Relaxed surfaces of SbNi3 (Pmmn)

Miller indices refer to the conventional cell with roughly a = 5.3 Å, b = 4.3 Å, c = 4.5 Å. A slab's termination, or an adsorbate's site, needn't be the most stable one. Unless it was free, the lattice is the bulk crystal's, which may come from another functional.

A (010) slab (12 Ni and 4 Sb atoms), relaxed in RPBE:
16
Lattice="4.5905 0 0 0 5.3762 0 0 0 20.7623" pbc="T T F"
Sb 1.512 4.032 6.984
Ni 3.805 0.029 7.216
Ni 1.48 1.344 7.217
Ni 3.805 2.659 7.216
Sb 3.114 1.344 9.335
Ni 0.793 2.719 9.271
Ni 3.143 4.032 9.321
Ni 0.793 5.346 9.271
Ni 1.448 1.344 11.441
Sb 1.477 4.032 11.427
Ni 3.797 0.03 11.492
Ni 3.797 2.658 11.492
Ni 0.786 2.717 13.546
Ni 3.111 4.032 13.545
Ni 0.786 5.347 13.546
Sb 3.078 1.344 13.778

A (010) slab with H added as an adsorbate (1 H, 24 Ni and 8 Sb atoms), relaxed in RPBE with the first 16 atoms held:
33
Lattice="4.5905 5.3762 0 -4.5905 5.3762 0 0 0 20.7623" pbc="T T F"
Sb -3.078 4.032 5.734
Sb 1.512 4.032 5.734
Ni -0.786 2.659 5.966
Ni -0.786 5.405 5.966
Ni 3.805 5.405 5.966
Ni -3.111 6.72 5.967
Ni 1.48 6.72 5.967
Ni -0.786 8.035 5.966
Ni 0.793 2.719 8.021
Ni -3.797 5.346 8.021
Ni 0.793 5.346 8.021
Ni 0.793 8.095 8.021
Ni -1.448 4.032 8.071
Ni 3.143 4.032 8.071
Sb -1.477 6.72 8.085
Sb 3.114 6.72 8.085
Ni -0.778 2.662 10.234
Sb -3.112 4.032 10.175
Sb 1.483 4.032 10.165
Ni -0.778 5.403 10.234
Ni -3.137 6.726 10.197
Ni 1.454 6.715 10.197
Ni 3.79 5.396 10.251
Ni -0.8 8.044 10.251
Ni 0.818 2.723 12.335
Ni -1.509 4.032 12.281
Ni -3.814 5.343 12.3
Ni 0.818 5.341 12.335
Ni 0.777 8.097 12.3
Ni 3.077 4.032 12.377
Sb -1.491 6.691 12.504
Sb 3.1 6.75 12.504
H 1.494 4.032 13.197

A (010) slab with H added as an adsorbate (1 H, 24 Ni and 8 Sb atoms), relaxed in RPBE with the first 16 atoms held:
33
Lattice="4.5905 5.3762 0 -4.5905 5.3762 0 0 0 20.7623" pbc="T T F"
Sb -3.078 4.032 5.734
Sb 1.512 4.032 5.734
Ni -0.786 2.659 5.966
Ni -0.786 5.405 5.966
Ni 3.805 5.405 5.966
Ni -3.111 6.72 5.967
Ni 1.48 6.72 5.967
Ni -0.786 8.035 5.966
Ni 0.793 2.719 8.021
Ni -3.797 5.346 8.021
Ni 0.793 5.346 8.021
Ni 0.793 8.095 8.021
Ni -1.448 4.032 8.071
Ni 3.143 4.032 8.071
Sb -1.477 6.72 8.085
Sb 3.114 6.72 8.085
Ni -0.785 2.658 10.23
Sb -3.118 4.032 10.176
Sb 1.487 4.032 10.185
Ni -0.785 5.406 10.23
Ni 3.78 5.404 10.238
Ni -3.147 6.695 10.199
Ni 1.444 6.746 10.199
Ni -0.811 8.036 10.238
Ni 0.802 2.717 12.29
Ni -1.457 4.032 12.275
Ni 0.801 5.347 12.291
Ni -3.82 5.361 12.331
Ni 0.771 8.079 12.331
Ni 3.107 4.032 12.383
Sb -1.521 6.699 12.512
Sb 3.069 6.741 12.512
H 0.125 9.408 13.141

A (010) slab with S added as an adsorbate (24 Ni, 1 S and 8 Sb atoms), relaxed in RPBE with the first 16 atoms held:
33
Lattice="4.5905 5.3762 0 -4.5905 5.3762 0 0 0 20.7623" pbc="T T F"
Sb -3.078 4.032 5.734
Sb 1.512 4.032 5.734
Ni -0.786 2.659 5.966
Ni -0.786 5.405 5.966
Ni 3.805 5.405 5.966
Ni -3.111 6.72 5.967
Ni 1.48 6.72 5.967
Ni -0.786 8.035 5.966
Ni 0.793 2.719 8.021
Ni -3.797 5.346 8.021
Ni 0.793 5.346 8.021
Ni 0.793 8.095 8.021
Ni -1.448 4.032 8.071
Ni 3.143 4.032 8.071
Sb -1.477 6.72 8.085
Sb 3.114 6.72 8.085
Ni -0.778 2.67 10.214
Sb -3.127 4.032 10.181
Sb 1.487 4.032 10.189
Ni -0.778 5.394 10.213
Ni -3.154 6.735 10.207
Ni 1.437 6.705 10.207
Ni 3.785 5.39 10.265
Ni -0.806 8.05 10.265
Ni -1.557 4.032 12.266
Ni -3.836 5.35 12.308
Ni 0.755 8.09 12.308
Ni 0.763 2.702 12.372
Ni 0.763 5.362 12.372
Ni 3.059 4.032 12.47
Sb -1.51 6.674 12.469
Sb 3.081 6.766 12.469
S 1.412 4.033 13.958

A (010) slab with S added as an adsorbate (24 Ni, 1 S and 8 Sb atoms), relaxed in RPBE with the first 16 atoms held:
33
Lattice="4.5905 5.3762 0 -4.5905 5.3762 0 0 0 20.7623" pbc="T T F"
Sb -3.078 4.032 5.734
Sb 1.512 4.032 5.734
Ni -0.786 2.659 5.966
Ni -0.786 5.405 5.966
Ni 3.805 5.405 5.966
Ni -3.111 6.72 5.967
Ni 1.48 6.72 5.967
Ni -0.786 8.035 5.966
Ni 0.793 2.719 8.021
Ni -3.797 5.346 8.021
Ni 0.793 5.346 8.021
Ni 0.793 8.095 8.021
Ni -1.448 4.032 8.071
Ni 3.143 4.032 8.071
Sb -1.477 6.72 8.085
Sb 3.114 6.72 8.085
Sb -3.103 4.032 10.185
Sb 1.474 4.032 10.171
Ni 3.816 5.407 10.217
Ni 1.447 6.68 10.212
Ni -3.144 6.76 10.212
Ni -0.774 8.034 10.217
Ni -0.808 2.674 10.257
Ni -0.808 5.39 10.257
Ni 3.122 4.032 12.256
Ni -3.808 5.348 12.292
Ni 0.783 8.092 12.292
Ni 0.765 2.668 12.369
Ni 0.765 5.397 12.369
Ni -1.539 4.032 12.471
Sb 3.053 6.682 12.481
Sb -1.537 6.758 12.481
S 0.136 4.032 13.917
